Relaxed point defects in NaTl4In5Se10 (I4/mcm)

Each is one defect in a periodic cell, named by the atoms that it adds and removes. Nearby atoms may have rearranged, and its site needn't be the most stable one. Unless it was free, the lattice is the bulk crystal's, which may come from another functional.

In in place of one Se atom (In21Na4Se39Tl16, charge +1), relaxed in r2SCAN+rVV10:
80
Lattice="-7.9919 -7.9919 0 7.9919 -7.9919 0 -3.9959 -3.9959 17.1394" pbc="T T T"
Se -2.586 -9.376 0.027
Se -5.379 -6.581 0.018
Se 1.416 -2.591 0.029
Tl -0.195 -7.764 1.482
In 0.172 -12.143 1.631
In 3.639 -8.269 1.56
Tl -3.93 -4.106 1.646
Tl -0.232 -16.037 1.716
Tl -4.02 -12.222 1.713
In -4.094 -8.079 1.727
In -0.005 -3.967 1.72
Se 1.449 -13.538 3.433
Se -5.441 -9.485 3.437
Se 5.035 -6.935 3.428
Se -2.635 -6.668 3.441
Se -1.462 -2.626 3.43
Se -0.749 -10.442 3.46
In 1.886 -9.468 3.476
Se 1.346 -5.408 3.453
Tl -0.234 -16.044 5.131
Tl -4.007 -12.192 5.132
In -4.09 -8.084 5.153
Tl -3.928 -4.094 5.194
In -0.009 -3.94 5.164
In 0.184 -12.165 5.265
In 3.657 -8.206 5.329
Tl -0.203 -7.735 5.394
Se -5.395 -6.575 6.85
Se -1.4 -13.423 6.895
Se -6.575 -10.547 6.857
Se -2.586 -9.413 6.851
Se -1.45 -5.32 6.895
Se 1.481 -10.653 6.973
Se 5.37 -9.418 6.954
Se 2.571 -6.483 7.043
In -3.936 -7.939 8.54
In -3.941 -15.922 8.63
In -0.009 -12.007 8.612
In -7.963 -11.933 8.585
Na -3.985 -11.917 8.575
Na -7.928 -7.964 8.574
Na 3.951 -11.839 8.661
Na 0.17 -8.017 8.779
Se -1.395 -10.54 10.245
Se -5.373 -9.364 10.195
Se -2.545 -6.545 10.23
Se -2.536 -14.524 10.293
Se -6.579 -13.353 10.264
Se 1.424 -13.405 10.269
Se -9.374 -10.532 10.258
Se 2.606 -9.366 10.264
Tl -4.007 -11.943 11.934
In -3.975 -7.958 11.934
In -3.971 -15.955 11.974
In 0.024 -11.952 11.954
In -7.981 -11.943 11.987
Tl -7.963 -7.981 11.97
Tl -3.972 -3.982 12.015
Tl -0.004 -7.951 12.055
Se 1.451 -10.535 13.639
Se -2.587 -17.381 13.671
Se -5.38 -14.557 13.678
Se -1.374 -13.339 13.675
Se -6.549 -10.555 13.688
Se -2.588 -9.35 13.671
Se -5.35 -6.559 13.673
Se -1.369 -5.337 13.736
Tl 0.006 -15.899 15.33
Tl -3.905 -11.993 15.292
In 0.063 -11.914 15.345
In -4.001 -15.99 15.369
In -7.922 -11.924 15.428
In -3.957 -7.944 15.391
Tl 0.035 -7.898 15.418
Tl -3.935 -3.974 15.434
Se -1.401 -10.517 17.003
Se -5.394 -17.375 17.132
Se -2.558 -14.627 17.06
Se 1.377 -13.385 17.055
Se -5.413 -9.326 17.117

In in place of one Se atom (In21Na4Se39Tl16, charge +3), relaxed in r2SCAN+rVV10:
80
Lattice="-7.9919 -7.9919 0 7.9919 -7.9919 0 -3.9959 -3.9959 17.1394" pbc="T T T"
Se -2.564 -9.361 0.016
Se -5.351 -6.556 0.012
Se 1.326 -10.664 0.051
Se -1.384 -5.381 0.055
In 4.662 -7.345 1.27
Tl 0.009 -7.793 1.617
Tl -3.809 -3.978 1.599
In -0.129 -12.127 1.678
Tl -4.066 -11.726 1.693
Tl -7.711 -8.057 1.658
In -3.864 -7.863 1.705
In 0.04 -3.953 1.738
Se -2.416 -14.388 3.431
Se 1.489 -13.212 3.441
In 1.91 -10.081 3.407
Se -2.466 -6.481 3.43
Se 1.498 -5.312 3.442
Se -1.323 -2.496 3.437
Se -1.201 -10.513 3.45
Se -5.264 -9.26 3.453
Tl -7.704 -8.021 5.143
In 0.082 -3.907 5.147
In -0.087 -12.101 5.226
Tl -4.019 -11.706 5.169
In -3.838 -7.853 5.18
Tl 0.074 -7.751 5.244
Tl -3.75 -3.934 5.207
In 4.676 -7.323 5.61
Se 1.39 -10.628 6.833
Se -1.364 -5.366 6.807
Se -1.467 -13.482 6.909
Se -6.548 -10.549 6.932
Se 5.466 -9.37 6.934
Se -2.49 -9.331 6.867
Se -5.319 -6.507 6.864
Se 2.641 -6.523 6.948
Na -4.103 -12.095 8.643
In -7.988 -11.998 8.587
In 0.023 -11.977 8.601
Na -8.046 -8.112 8.6
In 3.892 -8.12 8.648
In -4.018 -8.034 8.558
Na -4.092 -4.202 8.702
Na -0.159 -8.104 8.753
Se 1.349 -13.477 10.228
Se -9.459 -10.639 10.24
Se -1.481 -10.648 10.222
Se -5.442 -9.443 10.211
Se -2.619 -6.623 10.248
Se -2.665 -14.653 10.267
Se -6.646 -13.467 10.254
Se 2.482 -9.497 10.292
Tl -8.068 -8.08 11.934
In -4.074 -16.042 11.986
In -0.077 -12.067 11.951
In -8.058 -12.048 11.971
Tl -4.084 -12.031 11.955
In -4.047 -8.041 11.951
Tl -0.087 -8.038 12.04
Tl -4.051 -4.062 12.011
Se -1.509 -13.498 13.636
Se -2.666 -17.449 13.707
Se -5.464 -14.637 13.719
Se 1.305 -10.688 13.694
Se -6.643 -10.645 13.691
Se -2.659 -9.444 13.688
Se -5.449 -6.651 13.682
Se -1.452 -5.439 13.713
Tl -4.085 -12.071 15.331
In -0.134 -12.134 15.335
Tl -8.057 -8.09 15.297
In -4.011 -15.998 15.379
In -8.039 -12.045 15.413
Tl -0.101 -8.083 15.387
In -4.028 -8.017 15.387
Tl -4.078 -4.088 15.366
Se -5.487 -17.477 17.12
Se 1.393 -13.408 17.095
Se -1.405 -10.614 17.101
Se -2.598 -6.599 17.099

In in place of one Se atom (In21Na4Se39Tl16, charge -1), relaxed in r2SCAN+rVV10:
80
Lattice="-7.9919 -7.9919 0 7.9919 -7.9919 0 -3.9959 -3.9959 17.1394" pbc="T T T"
Se -2.579 -9.36 0.019
Se -5.363 -6.564 0.012
Se -1.381 -5.388 0.019
Tl -0.183 -15.929 1.746
Tl -3.946 -12.163 1.739
In -0.017 -12.006 1.731
In -4.053 -8.04 1.729
Tl -0.059 -7.972 1.652
Tl -3.982 -4.064 1.669
In 0.032 -3.975 1.724
In 3.793 -8.163 1.753
Se -2.61 -14.62 3.433
Se 1.322 -13.492 3.442
Se -1.5 -10.656 3.438
In 2.14 -9.85 3.438
Se -5.438 -9.408 3.447
Se -2.61 -6.616 3.43
Se 1.384 -5.411 3.446
Se -1.405 -2.614 3.439
Tl -0.173 -15.943 5.149
Tl -3.956 -12.143 5.127
In 3.794 -8.157 5.127
In -4.041 -8.023 5.15
In -0.027 -12.011 5.156
Tl -0.051 -7.958 5.214
Tl -3.951 -4.027 5.213
In 0.045 -3.951 5.166
Se -1.418 -13.393 6.922
Se 1.384 -10.598 6.897
Se -6.57 -10.544 6.9
Se -2.567 -9.37 6.858
Se -5.365 -6.525 6.857
Se -1.384 -5.393 6.855
Se 5.454 -9.421 6.977
Se 2.574 -6.5 6.987
In -3.973 -15.953 8.542
Na -0.084 -16.043 8.519
Na -4.072 -12.05 8.503
In -3.951 -7.932 8.539
In -7.978 -11.969 8.565
In -0.002 -11.982 8.591
Na 4.058 -11.85 8.676
Na 0.157 -7.935 8.679
Se -2.568 -14.545 10.247
Se -5.387 -9.355 10.194
Se 2.599 -9.38 10.236
Se -2.557 -6.54 10.239
Se -6.586 -13.369 10.269
Se 1.422 -13.381 10.267
Se -9.38 -10.568 10.261
Se -1.397 -10.542 10.258
In -3.981 -15.959 11.945
Tl -3.992 -11.968 11.947
In -3.986 -7.965 11.934
Tl 0.003 -15.958 11.957
In -7.986 -11.964 11.992
In 0.015 -11.952 11.966
Tl 4.002 -11.947 12.073
Tl 0.019 -7.969 12.062
Se -2.585 -17.359 13.658
Se -5.375 -14.558 13.659
Se -1.376 -13.351 13.688
Se -6.564 -10.556 13.687
Se 1.427 -10.559 13.667
Se -2.602 -9.362 13.665
Se -5.368 -6.586 13.679
Se -1.373 -5.352 13.735
In -3.996 -15.976 15.375
Tl 0.028 -15.883 15.372
Tl -3.886 -11.957 15.369
In -7.936 -11.934 15.428
In 0.044 -11.945 15.415
In -3.986 -7.986 15.409
Tl -0.021 -7.984 15.459
Tl -3.99 -4.035 15.502
Se 1.442 -13.383 17.046
Se -1.394 -10.519 17.028
Se -5.394 -17.364 17.097
Se -2.616 -14.612 17.117
Se -2.593 -6.589 17.129

In in place of one Se atom (In21Na4Se39Tl16, charge -3), relaxed in r2SCAN+rVV10:
80
Lattice="-7.9919 -7.9919 0 7.9919 -7.9919 0 -3.9959 -3.9959 17.1394" pbc="T T T"
In 1.811 -10.164 0.016
Se -5.367 -6.587 0
Tl -0.075 -15.859 1.699
Tl -3.833 -12.052 1.703
Tl 3.828 -11.966 1.717
In 0.205 -11.831 1.658
Tl -0.005 -8.057 1.666
In -4.037 -8.032 1.739
In 3.965 -8.015 1.679
In 0.012 -3.988 1.715
Se -1.369 -2.575 3.437
Se -2.627 -14.629 3.454
Se -1.454 -10.637 3.537
Se -5.424 -9.419 3.478
Se 2.581 -9.364 3.458
Se -2.619 -6.664 3.476
Se 1.398 -5.374 3.456
Se 1.353 -13.511 3.552
Tl -0.076 -8.04 5.029
Tl -4.017 -4.104 4.978
Tl -3.989 -11.973 5.123
In -0.036 -12.049 5.164
Tl -7.987 -8.005 5.157
In -4.028 -8.025 5.192
In 3.971 -8.011 5.192
In 0.012 -3.968 5.158
Se -1.424 -5.398 6.845
Se -1.435 -13.435 6.932
Se -6.578 -10.57 6.909
Se 1.395 -10.608 6.861
Se -2.61 -9.422 6.928
Se 5.381 -9.427 6.907
Se -5.407 -6.596 6.929
Se 2.571 -6.587 6.914
Na 3.979 -11.969 8.483
Na 0.02 -8.024 8.519
In -0.012 -4.022 8.538
Na -0.036 -15.969 8.645
Na -3.983 -12.026 8.63
In 0.002 -11.998 8.554
In -4.013 -8.012 8.594
In 3.992 -7.996 8.576
Se -6.596 -13.417 10.208
Se 1.404 -13.414 10.224
Se -9.41 -10.603 10.201
Se -1.417 -10.594 10.221
Se 2.566 -9.434 10.208
Se -2.576 -6.579 10.222
Se -2.602 -14.595 10.261
Se -5.409 -9.403 10.291
In -8.019 -12.023 11.941
In -0.004 -12.002 11.938
In -4.025 -16.032 11.97
In -3.979 -7.964 11.975
Tl 0.003 -7.988 12.012
Tl -3.973 -3.984 11.985
Tl -4.076 -12.008 12.122
Tl -8.026 -8.085 12.144
Se -2.627 -17.469 13.596
Se -5.461 -14.622 13.582
Se -6.623 -10.636 13.647
Se -1.374 -13.363 13.679
Se 1.383 -10.604 13.66
Se -2.591 -9.353 13.688
Se -5.364 -6.561 13.683
Se -1.421 -5.413 13.668
Tl -3.969 -12.118 15.425
In -8.018 -12.007 15.394
In 0.006 -11.98 15.438
Tl 3.95 -11.857 15.445
In -3.996 -7.972 15.419
Tl 0.128 -8.027 15.432
Tl -0.103 -15.952 15.453
In -3.803 -15.798 15.484
Se -5.396 -17.353 17.138
Se -6.605 -13.37 17.134
Se 1.54 -13.287 17.129
Se -1.301 -10.441 17.126
Se -5.401 -9.365 17.136
Se -2.585 -6.589 17.135

In in place of one Se atom (In21Na4Se39Tl16, charge +2, atomic moments summing to 0.6 μB), loosely relaxed in r2SCAN+rVV10:
80
Lattice="-7.9919 -7.9919 0 7.9919 -7.9919 0 -3.9959 -3.9959 17.1394" pbc="T T T"
Se -2.561 -9.359 0.021
Se -5.352 -6.555 0.013
Se -1.362 -5.391 0.05
Se 1.369 -10.612 0.168
In 4.717 -7.257 1.189
Tl 0.036 -7.79 1.629
Tl -3.817 -3.945 1.585
In -0.141 -12.134 1.675
Tl -4.037 -11.764 1.716
Tl -7.75 -8.05 1.667
In -3.871 -7.865 1.711
In 0.052 -3.956 1.736
In 1.903 -10.043 3.319
Se 1.473 -13.22 3.444
Se -1.24 -10.529 3.447
Se -2.471 -6.48 3.43
Se 1.509 -5.307 3.447
Se -1.313 -2.498 3.432
Se -2.41 -14.468 3.463
Se -5.272 -9.258 3.459
In 0.09 -3.901 5.148
In -0.091 -12.092 5.225
Tl -3.993 -11.736 5.164
Tl -7.733 -8.007 5.162
In -3.839 -7.851 5.179
Tl 0.106 -7.778 5.234
Tl -3.774 -3.918 5.183
In 4.661 -7.337 5.655
Se -1.372 -5.363 6.79
Se -1.455 -13.469 6.945
Se -6.544 -10.552 6.942
Se 1.381 -10.625 6.852
Se -2.497 -9.331 6.869
Se -5.314 -6.495 6.862
Se 5.442 -9.419 6.982
Se 2.591 -6.548 6.991
In 0.025 -11.978 8.612
Na -8.109 -8.136 8.628
In -4.028 -8.031 8.554
In -0.008 -4.012 8.578
Na -4.116 -12.14 8.655
Na -0.147 -8.097 8.73
In 3.863 -8.145 8.66
Na -4.079 -4.183 8.689
Se -2.667 -14.657 10.241
Se 1.363 -13.47 10.243
Se -9.469 -10.656 10.246
Se -1.472 -10.632 10.231
Se -5.449 -9.448 10.199
Se -2.622 -6.626 10.245
Se -6.662 -13.465 10.26
Se 2.474 -9.516 10.321
In -0.071 -12.058 11.948
Tl -8.073 -8.084 11.938
In -4.054 -8.052 11.944
In -4.061 -16.046 11.981
Tl -4.099 -12.057 11.965
In -8.064 -12.047 11.983
Tl -0.074 -8.031 12.042
Tl -4.046 -4.054 12.023
Se -1.512 -13.508 13.611
Se -2.627 -17.44 13.665
Se -5.461 -14.604 13.652
Se 1.301 -10.691 13.702
Se -6.642 -10.64 13.696
Se -2.658 -9.449 13.674
Se -5.44 -6.661 13.684
Se -1.449 -5.444 13.726
In -0.152 -12.151 15.328
Tl -4.075 -12.037 15.335
Tl -8.044 -8.081 15.308
In -3.965 -15.935 15.368
Tl 3.911 -12.064 15.371
In -8.035 -12.042 15.421
Tl -0.075 -8.082 15.391
In -4.004 -8.017 15.388
Se -5.474 -17.456 17.073
Se 1.388 -13.421 17.055
Se -1.451 -10.627 17.052
Se -2.585 -6.598 17.102

In in place of one Se atom (In21Na4Se39Tl16, charge -2, atomic moments summing to 0.5 μB), relaxed in r2SCAN+rVV10:
80
Lattice="-7.9919 -7.9919 0 7.9919 -7.9919 0 -3.9959 -3.9959 17.1394" pbc="T T T"
In 1.786 -10.173 0.013
Se 1.413 -2.592 0.001
Tl -0.068 -15.859 1.703
Tl -3.841 -12.049 1.705
Tl 3.89 -11.986 1.741
In 0.181 -11.855 1.674
In -4.031 -8.021 1.73
Tl -0.01 -7.999 1.701
In 3.967 -8.01 1.69
In 0.014 -3.977 1.715
Se 1.38 -5.4 3.439
Se -1.399 -2.603 3.438
Se -2.623 -14.627 3.456
Se 1.368 -13.495 3.548
Se -1.45 -10.624 3.533
Se -5.411 -9.41 3.459
Se 2.588 -9.374 3.47
Se -2.619 -6.63 3.452
Tl -3.99 -11.976 5.111
Tl -0.057 -8.065 5.105
Tl -4.038 -4.069 5.083
In -0.036 -12.044 5.163
Tl -7.989 -8.009 5.153
In -4.018 -8.017 5.178
In 3.98 -8.009 5.195
In -0.014 -4.008 5.156
Se -1.437 -13.438 6.92
Se -6.584 -10.59 6.874
Se 1.396 -10.61 6.872
Se -2.607 -9.415 6.913
Se 5.386 -9.428 6.911
Se -5.399 -6.598 6.916
Se 2.568 -6.591 6.91
Se -1.428 -5.417 6.873
Na 3.98 -11.956 8.515
In -0.006 -4.009 8.541
Na -0.039 -15.962 8.62
Na -3.965 -12.038 8.584
In -0.009 -12.006 8.556
In -4.003 -8.006 8.592
Na 0.027 -8.027 8.555
In 3.982 -8.003 8.575
Se -6.595 -13.402 10.219
Se 1.399 -13.419 10.225
Se -9.398 -10.591 10.216
Se -1.42 -10.59 10.22
Se 2.56 -9.431 10.218
Se -2.602 -14.595 10.253
Se -5.416 -9.413 10.267
Se -2.587 -6.593 10.256
In -0.005 -11.997 11.937
In -4.027 -16.026 11.97
In -8.009 -12.005 11.954
Tl -4.055 -12.031 12.026
In -4.002 -7.997 11.98
Tl 0.002 -7.983 12.022
Tl -3.984 -3.989 11.986
Tl -8.046 -8.053 12.056
Se -2.618 -17.462 13.595
Se -5.451 -14.604 13.59
Se -1.379 -13.363 13.676
Se -6.612 -10.609 13.673
Se 1.39 -10.605 13.657
Se -2.605 -9.386 13.699
Se -5.385 -6.591 13.697
Se -1.407 -5.404 13.678
Tl -0.051 -15.955 15.423
In -8.009 -12.003 15.4
Tl -3.975 -12.043 15.394
In 0.011 -11.972 15.43
Tl 3.954 -11.861 15.437
In -3.979 -7.97 15.422
Tl 0.139 -8.024 15.429
In -3.824 -15.826 15.464
Se -5.406 -17.368 17.135
Se -6.596 -13.367 17.136
Se 1.508 -13.309 17.13
Se -9.371 -10.582 17.134
Se -1.316 -10.459 17.127
Se -5.402 -9.369 17.135

One Na vacancy (In40Na7Se80Tl32, charge -1), relaxed in r2SCAN+rVV10:
159
Lattice="0 15.9837 0 15.9837 0 0 3.9959 3.9959 -17.1394" pbc="T T T"
Se 14.583 5.386 -17.134
Se 18.587 6.594 -17.128
Se 14.59 13.38 -17.137
Se 18.593 14.582 -17.136
Se 5.389 17.389 -17.121
Se 17.387 18.588 -17.124
Tl 7.978 7.986 -15.526
In 7.973 3.992 -15.416
Tl 11.974 3.998 -15.426
In 15.985 4.002 -15.406
In 4.01 7.997 -15.417
In 11.983 7.982 -15.43
Tl 15.998 7.977 -15.419
Tl 4.006 11.982 -15.425
In 8.003 11.984 -15.43
Tl 11.985 11.978 -15.432
In 15.991 11.984 -15.418
In 3.988 15.99 -15.404
Tl 7.989 16.005 -15.418
In 11.989 15.986 -15.418
Tl 16.006 15.993 -15.409
Tl 3.991 4 -15.188
Se 9.396 5.399 -13.723
Se 17.367 5.372 -13.663
Se 5.376 6.61 -13.676
Se 13.379 6.598 -13.702
Se 10.597 9.383 -13.707
Se 18.579 9.402 -13.716
Se 6.604 10.596 -13.708
Se 14.591 10.596 -13.696
Se 9.389 13.377 -13.699
Se 17.38 13.377 -13.693
Se 5.401 14.574 -13.715
Se 13.379 14.59 -13.695
Se 10.596 17.376 -13.694
Se 18.601 17.366 -13.658
Se 6.603 18.601 -13.668
Se 14.572 18.576 -13.712
In 8.013 4.029 -11.967
Tl 11.986 4.003 -11.998
In 15.96 3.962 -11.959
In 3.966 8.008 -11.968
Tl 7.974 7.992 -12.043
In 11.991 7.997 -11.974
Tl 15.979 7.978 -11.998
Tl 4 11.984 -11.996
In 7.991 11.984 -11.972
Tl 11.986 11.99 -12.004
In 15.981 11.992 -11.963
In 4.031 15.956 -11.959
Tl 7.99 15.997 -11.997
In 11.985 15.981 -11.965
Tl 15.993 15.98 -11.988
Tl 4 3.998 -11.522
Se 17.332 2.521 -10.256
Se 6.643 5.473 -10.263
Se 2.519 6.644 -10.263
Se 10.579 6.591 -10.258
Se 5.39 9.406 -10.251
Se 13.4 9.41 -10.25
Se 9.406 10.572 -10.251
Se 6.59 13.396 -10.253
Se 5.471 17.333 -10.259
Se 9.406 2.602 -10.246
Se 14.569 5.393 -10.242
Se 17.385 10.58 -10.248
Se 14.569 13.402 -10.241
Se 2.603 14.567 -10.239
Se 10.573 14.568 -10.244
Se 13.392 17.388 -10.248
In 7.946 3.996 -8.573
Na 11.987 3.995 -8.57
In 16.026 3.999 -8.565
In 3.994 7.952 -8.575
Na 8.003 8.007 -8.587
In 11.986 7.994 -8.575
Na 15.967 8.012 -8.569
Na 3.996 11.987 -8.569
In 7.997 11.989 -8.573
Na 11.988 11.988 -8.569
In 15.984 11.989 -8.565
In 3.995 16.03 -8.566
Na 8.005 15.973 -8.57
In 11.987 15.981 -8.566
Na 15.969 15.973 -8.554
Se 6.647 2.516 -6.88
Se 14.574 2.6 -6.89
Se 9.404 5.394 -6.9
Se 17.331 5.479 -6.877
Se 5.474 6.648 -6.886
Se 13.397 6.593 -6.893
Se 2.6 9.408 -6.898
Se 10.572 9.407 -6.897
Se 6.593 10.58 -6.891
Se 14.571 10.572 -6.889
Se 9.406 13.407 -6.895
Se 17.382 13.4 -6.881
Se 5.393 14.572 -6.894
Se 13.406 14.573 -6.89
Se 2.518 17.332 -6.875
Se 10.579 17.386 -6.886
Tl 4.003 3.997 -5.62
In 8.015 3.965 -5.182
In 15.965 4.031 -5.173
In 4.032 8.018 -5.181
In 11.986 7.996 -5.176
In 7.994 11.994 -5.175
In 15.978 11.988 -5.165
In 3.964 15.963 -5.173
In 11.993 15.985 -5.168
Tl 11.997 3.995 -5.149
Tl 7.994 7.977 -5.148
Tl 15.996 7.994 -5.137
Tl 3.996 11.996 -5.146
Tl 11.993 11.993 -5.139
Tl 7.978 15.98 -5.139
Tl 15.983 15.998 -5.094
Se 5.372 1.395 -3.474
Se 1.387 2.624 -3.469
Se 6.604 5.371 -3.479
Se 2.623 6.609 -3.477
Se 13.377 1.394 -3.433
Se 9.406 2.598 -3.43
Se 14.57 5.394 -3.421
Se 10.601 6.595 -3.447
Se 5.397 9.411 -3.428
Se 13.375 9.39 -3.444
Se 1.401 10.604 -3.441
Se 9.392 10.602 -3.448
Se 6.596 13.377 -3.443
Se 14.588 13.376 -3.429
Se 2.596 14.579 -3.416
Se 10.602 14.586 -3.44
Tl 3.989 3.998 -1.945
In 7.989 4.004 -1.735
Tl 11.991 3.983 -1.711
In 15.982 3.982 -1.724
In 3.988 7.995 -1.734
Tl 7.989 7.975 -1.735
In 11.99 7.988 -1.722
Tl 16.004 7.984 -1.726
Tl 3.992 12 -1.709
In 7.993 11.986 -1.722
Tl 11.995 11.988 -1.703
In 15.997 11.994 -1.709
In 3.999 16.007 -1.724
Tl 7.975 15.993 -1.727
In 11.991 15.977 -1.71
Tl 15.995 16.003 -1.62
Se 2.594 1.399 0.001
Se 6.593 2.6 -0.019
Se 1.395 5.396 -0.013
Se 9.391 5.389 -0.004
Se 5.393 6.596 -0.02
Se 13.388 6.595 -0.002
Se 2.604 9.392 -0.001
Se 6.599 10.59 0.001
Se 9.386 13.388 -0.002
Se 5.388 14.597 -0.002

One Tl vacancy (In40Na8Se80Tl31, charge -1), relaxed in r2SCAN+rVV10:
159
Lattice="0 15.9837 0 15.9837 0 0 3.9959 3.9959 -17.1394" pbc="T T T"
Se 6.597 5.389 -17.134
Se 18.586 6.597 -17.128
Se 14.586 13.378 -17.137
Se 18.586 14.578 -17.138
Se 5.387 17.374 -17.122
Se 17.377 18.584 -17.125
Tl 7.986 7.972 -15.515
In 7.973 3.97 -15.417
Tl 11.979 3.995 -15.424
In 15.992 4.014 -15.408
In 4.023 7.986 -15.418
In 11.982 7.983 -15.428
Tl 16.002 7.983 -15.421
Tl 4.004 11.978 -15.423
In 8.004 11.977 -15.428
Tl 11.986 11.977 -15.428
In 15.987 11.985 -15.416
In 3.974 15.99 -15.404
Tl 7.983 15.988 -15.421
In 11.99 15.979 -15.417
Tl 15.996 15.996 -15.412
Tl 3.994 3.991 -15.076
Se 9.383 5.378 -13.712
Se 17.386 5.385 -13.677
Se 5.391 6.588 -13.686
Se 13.381 6.599 -13.701
Se 10.592 9.379 -13.703
Se 18.594 9.381 -13.706
Se 6.606 10.589 -13.705
Se 14.593 10.591 -13.692
Se 9.388 13.376 -13.698
Se 17.378 13.377 -13.692
Se 5.389 14.585 -13.702
Se 13.386 14.588 -13.693
Se 10.597 17.369 -13.693
Se 18.588 17.381 -13.667
Se 6.59 18.581 -13.677
Se 14.591 18.587 -13.701
In 7.981 4.002 -11.973
Tl 11.989 3.999 -12.002
In 15.999 3.982 -11.968
In 3.989 7.969 -11.975
Tl 7.975 7.979 -12.04
In 11.99 7.994 -11.973
Tl 15.99 7.974 -12.002
Tl 3.999 11.981 -12
In 7.991 11.981 -11.972
Tl 11.988 11.987 -12.003
In 15.982 11.988 -11.962
In 4.011 15.991 -11.965
Tl 7.988 15.994 -12
In 11.99 15.978 -11.964
Tl 15.998 15.986 -11.986
Se 9.403 2.595 -10.252
Se 17.371 2.552 -10.255
Na 4.001 3.999 -10.308
Se 6.61 5.439 -10.264
Se 14.576 5.391 -10.252
Se 2.552 6.605 -10.263
Se 10.58 6.584 -10.256
Se 5.395 9.396 -10.259
Se 13.401 9.405 -10.251
Se 9.404 10.57 -10.253
Se 6.586 13.393 -10.251
Se 5.441 17.367 -10.256
Se 17.39 10.578 -10.244
Se 14.573 13.402 -10.242
Se 2.602 14.573 -10.246
Se 10.578 14.567 -10.244
Se 13.396 17.39 -10.246
In 7.967 3.997 -8.575
Na 11.988 3.994 -8.571
In 16.009 3.993 -8.568
In 3.993 7.968 -8.577
Na 7.994 7.992 -8.59
In 11.985 7.993 -8.575
Na 15.977 7.994 -8.574
Na 3.996 11.988 -8.57
In 7.997 11.985 -8.574
Na 11.989 11.988 -8.568
In 15.987 11.99 -8.563
In 3.997 16.012 -8.566
Na 7.996 15.979 -8.574
In 11.992 15.979 -8.565
Na 15.984 15.981 -8.536
Se 6.64 2.53 -6.887
Se 14.572 2.592 -6.891
Se 9.408 5.399 -6.901
Se 17.34 5.466 -6.887
Se 5.462 6.641 -6.891
Se 13.396 6.589 -6.895
Se 2.594 9.41 -6.901
Se 10.573 9.405 -6.899
Se 6.59 10.578 -6.893
Se 14.57 10.576 -6.891
Se 9.404 13.404 -6.897
Se 17.382 13.4 -6.879
Se 5.398 14.567 -6.895
Se 13.405 14.574 -6.885
Se 2.528 17.335 -6.879
Se 10.582 17.387 -6.888
Tl 3.995 3.994 -5.56
In 8.013 3.971 -5.182
In 15.97 4.024 -5.177
In 4.024 8.016 -5.183
In 11.985 7.995 -5.178
In 7.993 11.992 -5.177
In 15.972 11.992 -5.164
In 3.966 15.959 -5.173
In 11.995 15.988 -5.166
Tl 11.996 3.993 -5.145
Tl 7.996 7.986 -5.148
Tl 15.987 7.997 -5.141
Tl 3.991 11.995 -5.144
Tl 11.992 11.995 -5.139
Tl 7.984 15.979 -5.141
Tl 15.98 15.992 -5.046
Se 5.373 1.39 -3.472
Se 1.387 2.623 -3.466
Se 6.602 5.372 -3.477
Se 2.619 6.606 -3.478
Se 13.377 1.397 -3.432
Se 9.403 2.599 -3.434
Se 14.574 5.394 -3.429
Se 10.601 6.595 -3.447
Se 5.394 9.405 -3.433
Se 13.374 9.39 -3.446
Se 1.396 10.597 -3.446
Se 9.391 10.601 -3.45
Se 6.595 13.375 -3.446
Se 14.583 13.374 -3.428
Se 2.597 14.577 -3.42
Se 10.597 14.587 -3.444
Tl 3.989 3.993 -1.922
In 7.988 4.001 -1.734
Tl 11.993 3.987 -1.71
In 15.98 3.984 -1.723
In 3.991 7.988 -1.734
Tl 7.991 7.979 -1.733
In 11.989 7.991 -1.723
Tl 15.998 7.984 -1.726
Tl 3.986 11.992 -1.71
In 7.991 11.984 -1.724
Tl 11.988 11.99 -1.705
In 15.991 11.986 -1.712
In 3.999 16 -1.723
Tl 7.98 15.988 -1.727
In 11.988 15.975 -1.713
Tl 15.989 15.988 -1.524
Se 10.586 1.393 0.002
Se 6.597 2.595 -0.015
Se 1.4 5.395 -0.014
Se 9.386 5.39 -0.004
Se 5.397 6.593 -0.018
Se 13.387 6.599 -0.001
Se 2.602 9.381 -0.001
Se 6.602 10.585 0
Se 9.382 13.385 -0.002
Se 5.394 14.585 -0.007
